Relaxed structures: Fm-3m ErSb(100) on P6/mmm LaZn5(11-21)

5 cells of ErSb(100) on 2 of LaZn5(11-21), with [031] along [1-100]; the film is strained by +3.0% and −3.2% in the plane and +0.3% along its normal. The learned potential PET-MAD placed the film on the substrate, for up to three pairs of terminations. DFT then relaxed up to 6 Å on each side of the interface, with the rest of the substrate held and the rest of the film rigid, and the same atoms of each slab alone.

The interface (20 Er, 12 La, 20 Sb and 60 Zn atoms), relaxed in r2SCAN+rVV10:
112
Lattice="6.4195 6.8255 0 -7.2571 6.8255 0 0 0 38.4" pbc="T T F"
Zn -1.719 3.65 7.366
Zn -4.181 8.309 7.371
Zn 2.658 8.309 7.371
Zn -2.138 10.476 7.366
Zn 0.629 2.509 7.535
Zn -2.895 6.038 7.537
La 0.441 6.009 7.471
Zn 3.943 6.038 7.537
Zn 0.21 9.334 7.535
La 0.022 12.834 7.471
Zn 2.797 3.796 8.504
Zn 2.378 10.622 8.504
Zn -1.86 5.005 9.715
Zn -5.537 8.37 9.715
La -2.126 8.428 9.683
Zn 1.302 8.37 9.715
La 4.712 8.428 9.683
Zn -2.278 11.831 9.715
Zn 0.475 3.886 9.759
Zn -4.276 6.107 9.757
Zn 2.562 6.107 9.757
Zn 0.056 10.712 9.759
Zn 0.218 6.223 10.857
Zn -0.201 13.048 10.857
Zn 0.425 1.75 11.963
La -4.242 3.989 11.98
Zn -0.854 4.008 11.979
La 2.597 3.989 11.98
Zn -2.143 6.288 11.966
Zn 4.696 6.288 11.966
Zn -4.475 7.427 11.979
Zn 2.364 7.427 11.979
Zn 0.007 8.575 11.963
Zn -1.273 10.834 11.979
Zn -1.93 1.816 13.082
Zn -2.349 8.641 13.082
Zn 0.209 3.019 14.217
Zn -2.14 4.156 14.217
La -6.838 6.432 14.217
Zn -3.419 6.432 14.217
La 0 6.432 14.217
Zn 3.419 6.432 14.217
Zn -4.699 8.707 14.217
Zn 2.14 8.707 14.217
Zn -0.209 9.844 14.217
Zn -2.559 10.982 14.217
Zn 2.371 4.237 15.388
Zn 1.927 11.028 15.377
Zn 0.01 4.318 16.418
Zn -4.697 6.54 16.403
Zn 0.789 8.86 16.447
La -2.095 2.021 16.499
Zn 1.282 2.041 16.549
Zn -2.374 5.465 16.51
Zn 4.486 5.477 16.532
Zn 2.142 6.623 16.506
La -2.529 8.804 16.461
Zn -0.459 11.126 16.512
Zn -7.02 6.658 17.538
Zn -0.196 6.633 17.654
La 2.138 4.445 18.694
La -4.71 4.471 18.717
Zn -1.224 4.469 18.682
Zn -4.861 7.729 18.655
Zn 1.873 7.974 18.764
Zn -0.021 2.047 18.948
Zn 4.376 6.751 18.927
Zn -0.461 8.863 18.946
Zn -1.77 11.245 18.878
Zn -2.4 6.714 18.996
Zn -2.523 2.427 19.434
Zn -2.969 9.104 19.49
Sb 1.454 2.589 21.438
Sb 2.591 6.583 21.406
Sb -0.401 12.036 21.404
Sb -2.767 3.905 21.623
Er -0.152 5.307 21.59
Sb -1.6 8.036 21.62
Er -4.252 6.719 21.696
Er 1.081 9.285 21.726
Er -1.12 1.082 21.788
Er -3.084 10.814 21.833
Er 1.451 2.531 24.629
Sb -0.082 5.25 24.645
Er 2.573 6.605 24.634
Er -0.473 12.048 24.63
Sb -1.182 1.136 24.73
Er -2.729 3.876 24.681
Sb -4.271 6.616 24.692
Er -1.614 7.973 24.686
Sb 1.047 9.316 24.716
Sb -3.147 10.712 24.757
Sb 1.46 2.507 27.683
Sb -2.726 3.872 27.683
Sb 2.577 6.602 27.683
Sb -1.61 7.968 27.683
Sb -0.494 12.063 27.683
Er -1.189 1.14 27.77
Er -0.073 5.235 27.77
Er -4.26 6.6 27.77
Er 1.044 9.331 27.77
Er -3.143 10.696 27.77
Er 1.459 2.508 30.679
Er -2.728 3.873 30.679
Er 2.576 6.603 30.679
Er -1.611 7.968 30.679
Er -0.495 12.063 30.679
Sb -1.192 1.143 30.956
Sb -0.076 5.238 30.956
Sb -4.262 6.603 30.956
Sb 1.041 9.333 30.956
Sb -3.146 10.698 30.956

The strained slab of Fm-3m ErSb(100) alone (20 Er and 20 Sb atoms), relaxed in r2SCAN+rVV10:
40
Lattice="6.4195 6.8255 0 -7.2571 6.8255 0 0 0 23.04" pbc="T T F"
Sb 1.464 2.516 6.818
Sb -2.723 3.881 6.818
Sb 2.581 6.611 6.818
Sb -1.606 7.976 6.818
Sb -0.49 12.072 6.818
Er -1.187 1.151 7.079
Er -0.071 5.246 7.079
Er -4.257 6.611 7.079
Er 1.045 9.341 7.079
Er -3.141 10.706 7.079
Er 1.466 2.513 9.95
Er -2.721 3.878 9.95
Er 2.583 6.608 9.95
Er -1.604 7.973 9.95
Er -0.488 12.068 9.95
Sb -1.186 1.148 10.053
Sb -0.07 5.243 10.053
Sb -4.256 6.608 10.053
Sb 1.047 9.338 10.053
Sb -3.14 10.704 10.053
Sb 1.466 2.509 13.023
Sb -2.721 3.874 13.023
Sb 2.583 6.604 13.023
Sb -1.604 7.969 13.023
Sb -0.488 12.064 13.023
Er -1.184 1.142 13.11
Er -0.067 5.237 13.11
Er -4.254 6.602 13.11
Er 1.049 9.332 13.11
Er -3.138 10.697 13.11
Er 1.465 2.509 16.02
Er -2.722 3.874 16.02
Er 2.581 6.605 16.02
Er -1.606 7.97 16.02
Er -0.489 12.065 16.02
Sb -1.186 1.144 16.296
Sb -0.07 5.24 16.296
Sb -4.257 6.605 16.296
Sb 1.046 9.335 16.296
Sb -3.14 10.7 16.296

The interface (20 Er, 12 La, 20 Sb and 60 Zn atoms), relaxed in r2SCAN+rVV10:
112
Lattice="6.4195 6.8255 0 -7.2571 6.8255 0 0 0 38.4" pbc="T T F"
Zn 2.89 3.696 7.158
Zn 2.472 10.522 7.158
Zn 0.421 3.9 7.816
Zn -4.29 6.157 7.813
Zn 2.548 6.157 7.813
La -2.113 8.412 7.829
La 4.726 8.412 7.829
Zn 0.002 10.726 7.816
Zn -1.899 4.93 7.886
Zn -5.471 8.405 7.888
Zn 1.367 8.405 7.888
Zn -2.318 11.756 7.886
Zn 0.221 6.219 8.948
Zn -0.198 13.044 8.948
Zn 0.418 1.73 10.121
Zn -0.865 3.982 10.133
Zn -2.121 6.297 10.123
Zn 4.717 6.297 10.123
Zn -4.45 7.439 10.134
Zn 2.389 7.439 10.134
Zn -0.001 8.556 10.121
Zn -1.284 10.808 10.133
La -4.295 4.04 10.194
La 2.544 4.04 10.194
Zn -1.923 1.808 11.251
Zn -2.342 8.633 11.251
Zn 0.209 3.019 12.382
Zn -2.14 4.156 12.382
La -6.838 6.432 12.382
Zn -3.419 6.432 12.382
La 0 6.432 12.382
Zn 3.419 6.432 12.382
Zn -4.699 8.707 12.382
Zn 2.14 8.707 12.382
Zn -0.209 9.844 12.382
Zn -2.559 10.982 12.382
Zn -4.489 4.222 13.518
Zn 2.349 4.222 13.518
Zn 1.305 2.032 14.631
Zn -2.357 5.425 14.628
Zn 4.462 5.434 14.632
Zn 0.822 8.853 14.637
La 4.226 8.857 14.605
Zn -0.431 11.12 14.637
Zn -0.014 4.281 14.676
Zn -4.696 6.579 14.651
Zn 2.115 6.566 14.663
La -2.573 8.858 14.661
Zn -0.653 13.461 15.747
Zn -0.232 6.652 15.777
Zn -0.034 2.165 16.791
Zn -2.646 6.713 16.823
La -4.698 4.429 16.903
La 2.157 4.411 16.937
Zn 4.227 6.721 16.891
Zn 1.875 7.882 16.911
Zn -0.462 9.082 16.946
Zn -1.777 11.294 16.898
Zn -1.274 4.443 16.993
Zn -4.977 7.846 16.98
Zn -2.378 2.239 17.896
Zn -2.865 9.068 18.038
La -0.015 0.044 19.046
La -0.487 6.85 19.012
Zn -3.841 6.85 19.147
Zn -0.161 3.352 19.164
Zn -2.714 4.467 19.23
Zn 2.867 6.769 19.156
Zn 1.752 9.203 19.208
Zn -0.729 10.397 19.221
Zn 2.245 2.417 19.45
Zn 4.097 4.457 19.415
Sb -1.048 4.812 21.601
Sb -5.313 6.189 21.714
Sb 4.296 7.562 21.652
Sb 0.027 8.885 21.655
Sb 3.141 3.46 21.894
Er 1.694 6.149 21.901
Er -2.697 7.594 21.904
Er 2.667 10.305 21.915
Er 0.5 2.118 22.024
Er -1.491 11.623 22.044
Er -1.087 4.814 24.848
Er 4.218 7.541 24.842
Er 3.111 3.446 24.922
Er -5.258 6.181 24.859
Sb 1.564 6.182 24.9
Sb -2.6 7.53 24.905
Er 0.048 8.901 24.852
Sb 2.692 10.273 24.905
Sb 0.444 2.092 24.967
Sb -1.484 11.63 24.979
Sb 3.11 3.444 27.902
Sb -1.077 4.809 27.902
Sb -5.264 6.174 27.902
Sb 4.226 7.539 27.902
Sb 0.04 8.904 27.902
Er 0.46 2.077 27.988
Er 1.577 6.172 27.988
Er -2.61 7.537 27.988
Er 2.693 10.268 27.988
Er -1.494 11.633 27.988
Er 3.109 3.445 30.898
Er -1.078 4.81 30.898
Er -5.265 6.175 30.898
Er 4.225 7.54 30.898
Er 0.038 8.905 30.898
Sb 0.457 2.08 31.175
Sb 1.574 6.175 31.175
Sb -2.613 7.54 31.175
Sb 2.69 10.27 31.175
Sb -1.496 11.635 31.175
